Relaxed point defects in Sr2Sc2O5 (C2/m)

Each is one defect in a periodic cell, named by the atoms that it adds and removes. Nearby atoms may have rearranged, and its site needn't be the most stable one. Unless it was free, the lattice is the bulk crystal's, which may come from another functional.

K in place of one Sr atom (KO40Sc16Sr15, charge -1), loosely relaxed in r2SCAN:
72
Lattice="2.4216 8.2987 -5.5996 2.4216 -8.2987 -5.5996 -9.0639 0 -5.4594" pbc="T T T"
O -4.523 0.029 -13.934
K -1.216 0.018 -12.974
Sc -4.754 -4.153 -12.019
Sc -4.74 0.006 -11.966
Sc -4.698 4.151 -11.938
O -4.632 -2.073 -11.683
O -4.619 2.074 -11.633
O -4.623 6.222 -11.591
O 1.216 -0.012 -11.341
O -6.591 -0.001 -11.063
O -6.608 -4.164 -11.02
O -2.962 -4.139 -10.975
O -0.849 -2.161 -11.047
O -0.851 2.135 -11.045
O -2.967 -0.011 -10.857
O -2.932 4.135 -10.838
O 2.885 2.075 -10.586
Sc -2.889 -6.183 -10.501
Sc -2.862 -2.078 -10.527
O 2.896 -2.074 -10.504
Sc -2.862 2.051 -10.491
Sc -2.891 6.202 -10.449
Sc 2.981 0.013 -10.075
Sr -6.037 -6.18 -9.393
Sr -6.026 -2.089 -9.429
Sr -0.462 0.012 -9.376
Sr -6.041 2.025 -9.431
Sr -0.364 4.174 -9.356
Sr -6.047 6.242 -9.396
Sr -0.358 -4.181 -9.308
O -3.677 -6.04 -8.753
O -3.641 -2.087 -8.719
O -3.677 2.044 -8.698
O -3.719 6.082 -8.715
O 2.03 4.206 -8.591
O 2.018 -4.204 -8.485
O 1.741 0.035 -8.54
O -6.429 4.123 -8.234
O -6.259 -4.123 -8.091
O -6.225 -0.029 -8.096
O -0.548 -6.286 -7.95
O -0.565 -2.097 -7.993
O -0.595 2.147 -7.968
O -0.574 6.231 -7.925
Sr -3.82 -4.129 -7.288
Sr 1.842 -2.045 -7.322
Sr -3.825 -0.018 -7.316
Sr 1.828 2.112 -7.306
Sr -3.821 4.12 -7.333
Sr 1.832 -6.31 -7.223
Sr 1.823 6.242 -7.21
Sc -7.103 -0.009 -6.337
Sc -1.306 -2.082 -6.206
Sc -1.298 2.111 -6.162
Sc -1.303 -6.283 -6.14
Sc -1.293 6.245 -6.092
O -7.062 2.07 -6.044
O -1.228 -4.156 -5.855
O -1.255 0.008 -5.852
O -1.186 4.154 -5.739
O 2.436 4.163 -5.645
O -3.3 -2.077 -5.522
O -9.018 -0.013 -5.51
O -3.295 2.098 -5.524
O -5.359 0.005 -5.189
O 0.474 -2.068 -5.119
O 0.484 2.063 -5.048
Sc 0.509 -4.141 -4.728
Sc 0.5 -0.009 -4.745
Sc 0.566 4.139 -4.6
Sr -2.809 -0.019 -3.743
O -0.396 -0.036 -3.014

K in place of one Sr atom (KO40Sc16Sr15, charge +1), loosely relaxed in r2SCAN:
72
Lattice="2.4216 8.2987 -5.5996 2.4216 -8.2987 -5.5996 -9.0639 0 -5.4594" pbc="T T T"
O -4.515 -0.026 -13.796
K -1.446 -0.264 -12.926
O -0.896 2.127 -12.398
Sc -4.645 0.012 -11.797
Sc -4.607 4.143 -11.77
Sc -4.626 -4.182 -11.57
O -4.58 2.077 -11.515
O -4.534 -2.072 -11.404
O -4.548 6.226 -11.362
O 1.141 0.06 -11.348
O -4.479 -6.228 -11.059
O -0.833 -2.159 -11.035
O -6.547 0.032 -10.971
O -6.567 4.133 -10.955
O -2.778 4.088 -10.724
O -2.851 0.061 -10.647
O 2.889 2.07 -10.573
O -2.852 -4.159 -10.394
Sc -2.817 -2.025 -10.28
Sc -2.831 6.18 -10.249
Sc -2.689 -6.228 -10.103
Sc 2.93 -0.017 -10.149
Sc -2.856 2.07 -10.1
Sr -0.234 -4.208 -9.542
Sr -6.156 -1.906 -9.286
Sr -0.429 -0.235 -9.323
Sr -6.225 2.076 -9.263
Sr -0.343 4.387 -9.259
Sr -6.142 6.048 -9.254
Sr -6.14 -6.203 -9.206
O 2.134 -4.351 -8.91
O -1.151 2.093 -8.729
O -3.735 -1.886 -8.565
O 2.02 4.248 -8.571
O -3.759 5.903 -8.605
O 1.765 -0.06 -8.542
O -3.965 2.086 -8.534
O -3.7 -6.154 -8.238
O -0.525 -6.252 -8.105
O -0.491 -2.338 -8.068
O -6.335 -4.064 -8.013
O -0.463 6.472 -8.044
O -6.342 0.067 -7.776
O -6.356 4.064 -7.768
Sr 1.972 -2.257 -7.427
Sr 2.165 2.056 -7.44
Sr 1.937 -6.255 -7.318
Sr -3.906 -3.875 -7.263
Sr 1.966 6.439 -7.345
Sr -3.941 0.044 -7.164
Sr -3.944 4.1 -7.119
Sc -1.434 2.08 -6.689
Sc -1.252 -6.267 -6.322
Sc -1.323 -2.148 -6.332
O -1.3 -0.008 -6.319
O -1.271 4.155 -6.322
Sc -1.336 6.337 -6.294
Sc -7.04 0.025 -5.971
O -1.327 -4.223 -5.797
O 0.387 2.07 -5.754
O 2.418 -4.182 -5.645
O -3.281 2.071 -5.557
O -3.269 -2.062 -5.495
O 0.424 -2.061 -5.254
O 0.402 6.217 -5.153
Sc 0.463 0.056 -5.13
Sc 0.461 4.093 -5.104
O -5.25 0.004 -4.805
Sc 0.455 -4.141 -4.741
Sr -2.658 0.032 -3.951
O -0.281 0.162 -3.337
O 0.011 0.036 -0.085

K in place of one Sr atom (KO40Sc16Sr15, atomic moments summing to 0.8 μB), loosely relaxed in r2SCAN:
72
Lattice="2.4216 8.2987 -5.5996 2.4216 -8.2987 -5.5996 -9.0639 0 -5.4594" pbc="T T T"
O -4.616 0.062 -13.826
K -1.269 0.049 -12.92
Sc -4.667 -4.152 -11.931
Sc -4.665 0.005 -11.826
Sc -4.629 4.15 -11.794
O -4.565 -2.07 -11.577
O -4.582 6.224 -11.51
O 1.236 -0.004 -11.371
O -4.563 2.071 -11.436
O -6.608 -4.146 -11.063
O -0.816 2.141 -11.081
O -6.591 4.165 -11.065
O -0.828 -2.144 -11.045
O -6.553 -0.003 -11.041
O -2.895 -4.153 -10.848
O -2.913 -0.005 -10.653
O -2.867 4.138 -10.698
O 2.858 -2.082 -10.584
O 2.9 2.079 -10.561
Sc -2.872 -6.198 -10.428
Sc -2.836 -2.104 -10.415
Sc -2.859 6.238 -10.373
Sc -2.733 2.06 -10.296
Sc 2.952 0.01 -10.084
Sr -0.472 -0.107 -9.465
Sr -6.057 -6.198 -9.397
Sr -0.316 -4.215 -9.366
Sr -6.056 -2.095 -9.381
Sr -0.385 4.257 -9.405
Sr -6.13 2.045 -9.329
Sr -6.078 6.236 -9.349
O -3.732 -6.069 -8.723
O 2.101 -4.282 -8.673
O -3.727 6.154 -8.663
O -3.663 -2.15 -8.632
O 1.663 0.085 -8.558
O 1.925 4.177 -8.613
O -3.834 2.059 -8.527
O -1.605 2.105 -8.366
O -0.512 -2.164 -8.05
O -6.238 4.148 -8.086
O -0.526 -6.268 -7.955
O -6.384 -4.168 -8.031
O -6.187 -0.044 -8.027
O -0.512 6.304 -7.996
Sr 1.901 -2.085 -7.398
Sr -3.847 -4.188 -7.251
Sr -3.816 -0.113 -7.272
Sr 2.148 2.088 -7.342
Sr -3.808 4.228 -7.27
Sr 1.885 6.287 -7.289
Sr 1.864 -6.274 -7.225
Sc -1.297 -2.116 -6.278
Sc -7.068 -0.007 -6.277
Sc -1.435 2.081 -6.315
Sc -1.294 6.286 -6.193
Sc -1.282 -6.274 -6.147
O -1.278 0.002 -6.033
O -7.024 2.071 -5.997
O -1.227 4.141 -6.002
O -1.215 -4.159 -5.869
O -3.269 -2.093 -5.5
O -9.024 -0.014 -5.5
O -3.239 2.083 -5.447
O 0.465 2.062 -5.435
O 0.464 -2.057 -5.169
O -5.309 0.014 -5.143
Sc 0.488 0.02 -4.914
Sc 0.503 4.113 -4.851
Sc 0.494 -4.131 -4.721
Sr -2.752 0.028 -3.788
O -0.314 0.071 -3.134
